Relaxed structures from a DFT study of the aqueous cleavage of the Si-C bond of Si(OH)3-CH3 (a cluster model of a low-k organosilicate) by OH⁻ with N(CH3)4⁺; 3 further explicit waters, its parts already together

They can include metastable forms and fragments. Learned potentials proposed many of the starting structures.

The reactants' complex (5 C, 25 H, 1 N, 7 O and 1 Si atoms, singlet), relaxed in B3LYP-D4 in a continuum of water:
39
pbc="F F F"
O 1.385 2.885 0.214
Si 1.551 1.553 1.199
O -0.003 1.258 1.751
O 2.167 0.28 0.445
C 2.581 2.118 2.647
O 2.046 -0.042 -2.11
C -1.63 0.423 -1.584
N -2.03 -0.871 -0.94
C -0.799 -1.65 -0.586
C -2.872 -1.665 -1.891
C -2.817 -0.587 0.305
O -0.224 -1.252 2.961
O 1.992 -2.034 1.591
O 0.996 2.421 -2.497
H 1.21 2.734 -0.744
H -0.13 0.394 2.205
H 2.079 -1.138 1.111
H 2.639 1.324 3.411
H 3.61 2.362 2.336
H 2.148 3.013 3.126
H 2.109 0.072 -1.096
H -2.538 0.984 -1.832
H -1.058 0.197 -2.491
H -1.013 0.986 -0.876
H -0.182 -1.041 0.081
H -1.105 -2.578 -0.089
H -0.252 -1.871 -1.51
H -3.766 -1.08 -2.137
H -3.153 -2.607 -1.406
H -2.284 -1.861 -2.795
H -3.715 -0.022 0.026
H -3.093 -1.542 0.766
H -2.19 -0.001 0.985
H 0.577 -1.633 2.514
H 2.962 -0.119 -2.416
H 1.773 -2.677 0.901
H 0.005 -1.219 3.902
H 1.614 2.968 -3.003
H 1.408 1.516 -2.474

The products' complex (5 C, 25 H, 1 N, 7 O and 1 Si atoms, singlet), relaxed in B3LYP-D4 in a continuum of water:
39
pbc="F F F"
O 0.317 2.193 0.396
Si 1.75 1.382 0.315
O 2.07 1.355 -1.318
O 2.942 2.393 0.9
C 1.051 2.263 4.076
O -0.107 -0.947 2.582
C -0.062 -1.139 -2.894
N -1.328 -1.009 -2.102
C -1.096 -1.509 -0.707
C -2.41 -1.818 -2.75
C -1.741 0.432 -2.054
O 2.412 -2.214 -0.323
O 1.744 -0.042 1.012
O -1.771 1.005 1.717
H -0.439 1.761 0.864
H 2.892 0.92 -1.586
H 3.001 2.457 1.864
H 1.513 3.112 3.552
H 1.645 1.355 3.895
H 1.015 2.471 5.155
H 0.033 2.111 3.693
H -0.252 -0.78 -3.912
H 0.232 -2.195 -2.908
H 0.711 -0.532 -2.411
H -0.291 -0.922 -0.256
H -0.811 -2.566 -0.76
H -2.024 -1.388 -0.136
H -2.09 -2.866 -2.781
H -3.325 -1.716 -2.154
H -2.571 -1.437 -3.765
H -0.946 1.006 -1.566
H -2.672 0.507 -1.48
H -1.894 0.782 -3.082
H 2.173 -1.375 0.178
H 3.313 -2.422 -0.039
H -0.353 -1.817 2.236
H 0.631 -0.612 1.968
H -1.256 0.246 2.101
H -2.007 1.557 2.478

An intermediate (5 C, 25 H, 1 N, 7 O and 1 Si atoms, singlet), relaxed in B3LYP-D4 in a continuum of water:
39
pbc="F F F"
O -1.204 0.317 1.692
Si 0.319 0.873 2.247
O -0.421 2.476 2.543
O 0.644 0.722 3.912
C 1.606 1.653 1.106
O 0.931 -0.82 1.933
C -0.684 -2.246 -1.493
N 0.129 -1.176 -2.156
C -0.54 0.151 -1.958
C 0.24 -1.466 -3.622
C 1.498 -1.142 -1.546
O -0.302 -3.161 2.271
O -2.879 1.891 0.162
O -1.009 4.014 0.448
H -1.186 -0.608 1.409
H -1.238 2.43 3.06
H 1.007 -0.15 4.124
H 2.557 1.097 1.098
H 1.817 2.701 1.365
H 1.222 1.64 0.072
H 1.894 -0.89 1.915
H -1.682 -2.257 -1.947
H -0.183 -3.209 -1.645
H -0.753 -2.017 -0.423
H -1.535 0.111 -2.414
H 0.071 0.924 -2.437
H -0.622 0.342 -0.883
H 0.732 -2.438 -3.748
H -0.768 -1.489 -4.051
H 0.837 -0.673 -4.088
H 1.393 -0.942 -0.474
H 2.075 -0.346 -2.031
H 1.975 -2.115 -1.712
H 0.174 -2.288 2.184
H -0.443 -3.272 3.223
H -2.319 1.288 0.706
H -2.334 2.705 0.122
H -0.289 3.919 -0.193
H -0.732 3.454 1.231
